V8Ag (I4/mmm)

This crystal was modelled from V8Au (I4/mmm; itself a constructed crystal) by replacing Au by Ag.

Method
We optimised the atoms and lattice with plane-wave r2SCAN in VASP, keeping the symmetry. For comparison we relaxed it with PBEsol (VASP) and the machine-learned potential PET-MAD-S 1.6.

Computing times, on virtual CPUs of a shared Intel Xeon server
Method | k-points | One run
r2SCAN (VASP) | 11×11×11 | not given
r2SCAN (GPAW) | 11×11×11 | 26 min on 8 CPUs
PBEsol (VASP) | 11×11×11 | not given
SCAN+rVV10 (VASP) | 11×11×11 | not given
PET-MAD-S 1.6 | n/a | under 1 s on 1 CPU
PBEsol+DMFT (w2dynamics) | 12×12×12 | not given
One run is the wall time to compute the 9-atom cell from scratch, at fixed geometry with those k-points, plus any analysis of its bands, orbitals and charges, which differs between methods. DMFT's k-points and times are for primitive cells, which can have fewer atoms, and one run covers its bands and all the iterations of its loop.

The density of states is a broadened average over interpolated bands, and can be 20% or more from the value at the Fermi level itself.

Structure
The crystal is tetragonal (I4/mmm). Its primitive cell in fractional coordinates:
a, b, c = 3.076, 6.524, 6.524 Å; α, β, γ = 93.18°, 103.63°, 76.37°
V 0.6758 0 0.3517
V 0.3242 0 0.6483
V 0.3242 0.3517 0
V 0.6758 0.6483 0
V 0.664 0.336 0.664
V 0.336 0.664 0.336
V 0 0.664 0.664
V 0 0.336 0.336
Ag 0 0 0

Stability
At 0 K, PET-MAD-S 1.6 finds no imaginary vibration in a supercell of 18 atoms. In r2SCAN it is unstable against its elements.

Properties
Method | Formation energy (eV/atom) | Volume per atom (Å³) | Bulk modulus (GPa) | Density of states at E_F (states/eV per atom)
r2SCAN | 0.082 | 13.74 | n/a | 1.03
PBEsol | 0.072 | 13.39 | n/a | 1.08
PET-MAD-S 1.6 | 0.063 | 13.82 | 155 | n/a

It has no band gap in r2SCAN, and the states at the Fermi level are mainly V d. Dynamical mean-field theory (PBEsol+DMFT in w2dynamics; U = 4.9 eV and J = 0.64 eV on V d) describes the paramagnet at 600 K. Such results depend on U and J. The paramagnet is a Fermi liquid. It has a mass enhancement of 1.3 and no large unscreened d moment.